Relaxed structures: P4/nmm SnO(001) on Cmcm InPO4(011)

4 cells of SnO(001) on 1 of InPO4(011), with [110] along [100]; the film is strained by −0.8% and −2.7% in the plane and +1.4% along its normal. The learned potential PET-MAD placed the film on the substrate, for up to three pairs of terminations. DFT then relaxed up to 6 Å on each side of the interface, with the rest of the substrate held and the rest of the film rigid, and the same atoms of each slab alone.

The interface (14 In, 96 O, 14 P and 40 Sn atoms), relaxed in r2SCAN+rVV10:
164
Lattice="5.3292 0 0 0 10.4464 0 0 0 56" pbc="T T F"
O 5.328 4.18 7.411
O 1.257 1.244 7.571
O 4.07 1.232 7.567
O 0.009 9.505 7.632
P 0.001 0.572 8.118
In 2.669 2.312 8.627
In 0.004 7.877 8.795
P 0.001 4.443 8.855
O 5.325 5.956 9.283
O 5.327 0.655 9.65
O 1.295 3.84 9.578
O 4.036 3.837 9.58
O 2.662 6.526 10.245
O 1.402 8.657 10.19
O 3.932 8.653 10.191
O 2.663 1.143 10.353
P 2.665 7.945 10.771
In 2.667 4.654 11.148
In 0.001 9.955 11.328
P 2.664 1.433 11.828
O 2.662 2.891 12.229
O 2.664 8.177 12.257
O 1.401 0.749 12.449
O 3.929 0.75 12.448
O 1.279 5.571 12.695
O 4.051 5.573 12.693
O 5.327 3.448 12.839
O 0 8.592 12.909
P 0 4.889 13.308
In 0 1.637 13.855
In 2.665 6.86 13.855
P 0 8.831 14.401
O 0 5.129 14.8
O 0 10.268 14.872
O 1.273 8.14 14.992
O 4.056 8.14 14.992
O 1.392 2.559 15.297
O 3.937 2.559 15.297
O 2.665 0.432 15.417
O 2.665 5.571 15.489
P 2.665 1.868 15.887
In 0 3.839 16.434
In 2.665 9.063 16.434
P 2.665 5.811 16.981
O 2.665 2.108 17.379
O 2.665 7.247 17.451
O 1.392 5.119 17.571
O 3.937 5.119 17.571
O 1.273 9.985 17.876
O 4.056 9.985 17.876
O 0 7.858 17.996
O 0 2.55 18.068
P 0 9.294 18.466
In 2.665 0.819 19.013
In 0 6.042 19.013
P 0 2.79 19.56
O 0 4.228 20.033
O 0 9.554 19.96
O 1.276 2.093 20.154
O 4.053 2.092 20.154
O 1.393 6.956 20.468
O 3.936 6.956 20.467
O 2.665 4.823 20.599
O 2.665 9.988 20.664
P 2.665 6.26 21.075
In 2.666 3.001 21.604
In 0 8.25 21.556
P 2.665 10.198 22.16
O 2.666 6.492 22.572
O 2.667 1.183 22.67
O 1.392 9.491 22.747
O 3.936 9.489 22.747
O 0.002 1.799 23.078
O 1.273 3.907 23.053
O 4.06 3.907 23.052
O 0.001 6.893 23.145
P 0.002 3.211 23.658
In 5.328 0.028 24.15
In 2.668 5.145 24.216
P 0.003 7.123 24.619
O 0.004 8.552 25.133
O 0.002 3.336 25.162
O 1.199 6.38 25.337
O 4.137 6.38 25.338
Sn 2.672 3.537 26.77
Sn 2.672 8.826 26.789
Sn 0.01 0.954 26.915
Sn 0.006 6.159 27.192
O 1.343 2.252 27.928
O 4.005 2.253 27.925
O 1.348 4.846 27.981
O 3.992 4.846 27.981
O 1.338 7.488 28.045
O 4.004 7.488 28.045
O 1.331 10.109 28.021
O 4.017 10.109 28.019
Sn 2.675 0.948 29.226
Sn 0.008 3.48 29.236
Sn 2.671 6.191 29.283
Sn 0.008 8.862 29.265
Sn 0.007 0.925 31.544
Sn 2.672 3.537 31.544
Sn 0.007 6.149 31.544
Sn 2.672 8.76 31.544
O 1.338 2.231 32.716
O 4.004 2.231 32.717
O 1.34 4.843 32.717
O 4.003 4.843 32.716
O 1.338 7.455 32.716
O 4.004 7.455 32.717
O 1.34 10.066 32.717
O 4.003 10.066 32.716
Sn 2.672 0.926 33.89
Sn 0.007 3.538 33.89
Sn 2.672 6.15 33.89
Sn 0.007 8.761 33.89
Sn 0.007 0.925 36.38
Sn 2.672 3.537 36.38
Sn 0.007 6.149 36.38
Sn 2.672 8.76 36.38
O 1.338 2.231 37.552
O 4.004 2.231 37.553
O 1.34 4.843 37.553
O 4.003 4.843 37.552
O 1.338 7.455 37.552
O 4.004 7.455 37.553
O 1.34 10.066 37.553
O 4.003 10.066 37.552
Sn 2.672 0.926 38.726
Sn 0.007 3.538 38.726
Sn 2.672 6.15 38.726
Sn 0.007 8.761 38.726
Sn 0.007 0.925 41.216
Sn 2.672 3.537 41.216
Sn 0.007 6.149 41.216
Sn 2.672 8.76 41.216
O 1.338 2.231 42.389
O 4.004 2.231 42.39
O 1.34 4.843 42.39
O 4.003 4.843 42.389
O 1.338 7.455 42.389
O 4.004 7.455 42.39
O 1.34 10.066 42.39
O 4.003 10.066 42.389
Sn 2.672 0.926 43.562
Sn 0.007 3.538 43.562
Sn 2.672 6.15 43.562
Sn 0.007 8.761 43.562
Sn 0.008 0.934 46.151
Sn 2.673 3.546 46.151
Sn 0.008 6.157 46.151
Sn 2.673 8.769 46.151
O 1.339 2.24 47.324
O 4.004 2.24 47.325
O 1.34 4.852 47.325
O 4.004 4.852 47.324
O 1.339 7.463 47.324
O 4.004 7.464 47.325
O 1.34 10.075 47.325
O 4.004 10.075 47.324
Sn 2.674 0.935 48.51
Sn 0.009 3.546 48.51
Sn 2.674 6.158 48.51
Sn 0.009 8.769 48.51

The strained slab of P4/nmm SnO(001) alone (40 O and 40 Sn atoms), relaxed in r2SCAN+rVV10:
80
Lattice="5.3292 0 0 0 10.4464 0 0 0 35.84" pbc="T T F"
Sn 0.015 1.008 7.003
Sn 2.68 3.62 7.003
Sn 0.015 6.232 7.003
Sn 2.68 8.843 7.003
O 1.347 2.314 8.181
O 4.012 2.315 8.181
O 1.347 4.925 8.181
O 4.012 4.925 8.181
O 1.347 7.537 8.181
O 4.012 7.537 8.181
O 1.347 10.149 8.181
O 4.012 10.149 8.181
Sn 2.68 1.008 9.355
Sn 0.015 3.62 9.356
Sn 2.68 6.231 9.356
Sn 0.015 8.842 9.356
Sn 0.015 1.002 11.911
Sn 2.679 3.614 11.911
Sn 0.015 6.226 11.911
Sn 2.679 8.837 11.911
O 1.345 2.308 13.083
O 4.012 2.308 13.084
O 1.347 4.92 13.084
O 4.01 4.92 13.083
O 1.345 7.531 13.083
O 4.012 7.531 13.084
O 1.347 10.143 13.084
O 4.01 10.143 13.083
Sn 2.679 1.003 14.257
Sn 0.015 3.615 14.257
Sn 2.679 6.226 14.257
Sn 0.015 8.838 14.257
Sn 0.015 1.002 16.747
Sn 2.679 3.614 16.747
Sn 0.015 6.226 16.747
Sn 2.679 8.837 16.747
O 1.345 2.308 17.92
O 4.012 2.308 17.921
O 1.347 4.92 17.921
O 4.01 4.92 17.92
O 1.345 7.531 17.92
O 4.012 7.531 17.921
O 1.347 10.143 17.921
O 4.01 10.143 17.92
Sn 2.679 1.003 19.093
Sn 0.015 3.615 19.093
Sn 2.679 6.226 19.093
Sn 0.015 8.838 19.093
Sn 0.015 1.002 21.584
Sn 2.679 3.614 21.584
Sn 0.015 6.226 21.584
Sn 2.679 8.837 21.584
O 1.345 2.308 22.756
O 4.012 2.308 22.757
O 1.347 4.92 22.757
O 4.01 4.92 22.756
O 1.345 7.531 22.756
O 4.012 7.531 22.757
O 1.347 10.143 22.757
O 4.01 10.143 22.756
Sn 2.679 1.003 23.93
Sn 0.015 3.615 23.93
Sn 2.679 6.226 23.93
Sn 0.015 8.838 23.93
Sn 0.016 1.011 26.519
Sn 2.68 3.623 26.519
Sn 0.016 6.234 26.519
Sn 2.68 8.846 26.519
O 1.347 2.317 27.691
O 4.012 2.317 27.692
O 1.347 4.929 27.692
O 4.011 4.928 27.691
O 1.347 7.54 27.691
O 4.012 7.54 27.692
O 1.347 10.152 27.692
O 4.011 10.152 27.691
Sn 2.681 1.011 28.877
Sn 0.017 3.623 28.877
Sn 2.681 6.235 28.877
Sn 0.017 8.846 28.877
